Relaxed point defects in Nb3Zr13N16 (P-6m2)

Each is one defect in a periodic cell, named by the atoms that it adds and removes. Nearby atoms may have rearranged, and its site needn't be the most stable one. Unless it was free, the lattice is the bulk crystal's, which may come from another functional.

One N vacancy (N95Nb18Zr78), relaxed in r2SCAN:
191
Lattice="-9.5942 -5.5392 0 9.5942 -5.5392 0 0 0 21.6939" pbc="T T T"
N -3.234 -7.352 0
N 3.234 -7.352 0
N -8.007 -4.664 0
N 8.007 -4.664 0
N -4.771 -4.631 0
N -1.646 -4.602 0
N 1.646 -4.602 0
N 4.771 -4.631 0
N -3.198 -1.846 0
N 0 -1.816 0
N 3.198 -1.846 0
Nb 0 -9.314 1.433
Nb -4.804 -6.467 1.408
Nb 4.804 -6.467 1.408
Nb -1.67 -6.421 1.433
Nb 1.67 -6.421 1.433
Zr -6.386 -3.698 1.4
Nb -3.198 -3.685 1.408
Zr 0 -3.681 1.4
Nb 3.198 -3.685 1.408
Zr 6.386 -3.698 1.4
Nb -1.606 -0.927 1.408
Nb 1.606 -0.927 1.408
N -4.791 -8.31 2.648
N -1.583 -8.3 2.584
N 1.583 -8.3 2.584
N 4.791 -8.31 2.648
N 0 -5.557 2.584
N -6.398 -5.533 2.648
N -3.23 -5.521 2.633
N 3.23 -5.521 2.633
N 6.398 -5.533 2.648
N -1.595 -2.774 2.648
N 1.595 -2.774 2.648
N 0 -0.037 2.633
Zr 0 -7.386 3.848
Zr -1.586 -10.141 3.891
Zr 1.586 -10.141 3.891
Zr -3.18 -7.381 3.891
Zr 3.18 -7.381 3.891
Zr -4.798 -4.616 3.91
Zr -1.594 -4.634 3.891
Zr 1.594 -4.634 3.891
Zr 4.798 -4.616 3.91
Zr -3.198 -1.846 3.857
Zr 0 -1.847 3.91
Zr 3.198 -1.846 3.857
N -3.196 -9.231 5.341
N 0 -9.233 5.345
N 3.196 -9.231 5.341
N -4.794 -6.458 5.344
N -1.6 -6.462 5.345
N 1.6 -6.462 5.345
N 4.794 -6.458 5.344
N -3.2 -3.698 5.344
N 0 -3.695 5.341
N 3.2 -3.698 5.344
N -1.594 -0.923 5.344
N 1.594 -0.923 5.344
Zr -3.199 -7.382 6.81
Zr 0 -7.386 6.797
Zr 3.199 -7.382 6.81
Zr -7.998 -4.619 6.81
Zr -4.796 -4.617 6.819
Zr -1.603 -4.617 6.81
Zr 1.603 -4.617 6.81
Zr 4.796 -4.617 6.819
Zr 7.998 -4.619 6.81
Zr -3.198 -1.846 6.803
Zr 0 -1.845 6.819
Zr 3.198 -1.846 6.803
N -4.798 -8.307 8.096
N -1.598 -8.308 8.093
N 1.598 -8.308 8.093
N 4.798 -8.307 8.096
N -6.397 -5.541 8.096
N -3.198 -5.539 8.099
N 0 -5.54 8.093
N 3.198 -5.539 8.099
N 6.397 -5.541 8.096
N -1.602 -2.77 8.096
N 1.602 -2.77 8.096
N 0 0.001 8.099
Zr 0 -9.23 9.387
Zr -4.796 -6.463 9.389
Zr -1.598 -6.463 9.387
Zr 1.598 -6.463 9.387
Zr 4.796 -6.463 9.389
Zr -6.396 -3.693 9.389
Zr -3.197 -3.693 9.389
Zr 0 -3.692 9.389
Zr 3.197 -3.693 9.389
Zr 6.396 -3.693 9.389
Zr -1.599 -0.922 9.389
Zr 1.599 -0.922 9.389
N -3.197 -7.386 10.847
N 0 -7.386 10.847
N 3.197 -7.386 10.847
N -7.995 -4.615 10.847
N -4.797 -4.616 10.847
N -1.598 -4.616 10.847
N 1.598 -4.616 10.847
N 4.797 -4.616 10.847
N 7.995 -4.615 10.847
N -3.198 -1.846 10.847
N 0 -1.846 10.847
N 3.198 -1.846 10.847
Zr 0 -9.23 12.306
Zr -4.796 -6.463 12.305
Zr -1.598 -6.463 12.306
Zr 1.598 -6.463 12.306
Zr 4.796 -6.463 12.305
Zr -6.396 -3.693 12.305
Zr -3.197 -3.693 12.305
Zr 0 -3.692 12.305
Zr 3.197 -3.693 12.305
Zr 6.396 -3.693 12.305
Zr -1.599 -0.922 12.305
Zr 1.599 -0.922 12.305
N -4.798 -8.307 13.598
N -1.598 -8.308 13.601
N 1.598 -8.308 13.601
N 4.798 -8.307 13.598
N -6.397 -5.541 13.598
N -3.198 -5.539 13.595
N 0 -5.54 13.601
N 3.198 -5.539 13.595
N 6.397 -5.541 13.598
N -1.602 -2.77 13.598
N 1.602 -2.77 13.598
N 0 0.001 13.595
Zr -3.199 -7.382 14.884
Zr 0 -7.386 14.896
Zr 3.199 -7.382 14.884
Zr -7.998 -4.619 14.884
Zr -4.796 -4.617 14.875
Zr -1.603 -4.617 14.884
Zr 1.603 -4.617 14.884
Zr 4.796 -4.617 14.875
Zr 7.998 -4.619 14.884
Zr -3.198 -1.846 14.891
Zr 0 -1.845 14.875
Zr 3.198 -1.846 14.891
N 0 -9.233 16.349
N -4.794 -6.458 16.35
N -1.6 -6.462 16.349
N 1.6 -6.462 16.349
N 4.794 -6.458 16.35
N -3.2 -3.698 16.35
N 3.2 -3.698 16.35
N -1.594 -0.923 16.35
N 1.594 -0.923 16.35
N -3.196 -9.231 16.353
N 3.196 -9.231 16.353
N 0 -3.695 16.353
Zr -1.586 -10.141 17.803
Zr 1.586 -10.141 17.803
Zr -3.18 -7.381 17.803
Zr 0 -7.386 17.845
Zr 3.18 -7.381 17.803
Zr -4.798 -4.616 17.784
Zr -1.594 -4.634 17.803
Zr 1.594 -4.634 17.803
Zr 4.798 -4.616 17.784
Zr -3.198 -1.846 17.837
Zr 0 -1.847 17.784
Zr 3.198 -1.846 17.837
N -4.791 -8.31 19.046
N 4.791 -8.31 19.046
N -6.398 -5.533 19.046
N 6.398 -5.533 19.046
N -1.595 -2.774 19.046
N 1.595 -2.774 19.046
N -1.583 -8.3 19.109
N 1.583 -8.3 19.109
N 0 -5.557 19.109
N -3.23 -5.521 19.061
N 3.23 -5.521 19.061
N 0 -0.037 19.061
Nb 0 -9.314 20.261
Nb -4.804 -6.467 20.286
Nb 4.804 -6.467 20.286
Nb -1.67 -6.421 20.261
Nb 1.67 -6.421 20.261
Zr -6.386 -3.698 20.294
Nb -3.198 -3.685 20.286
Zr 0 -3.681 20.294
Nb 3.198 -3.685 20.286
Zr 6.386 -3.698 20.294
Nb -1.606 -0.927 20.286
Nb 1.606 -0.927 20.286
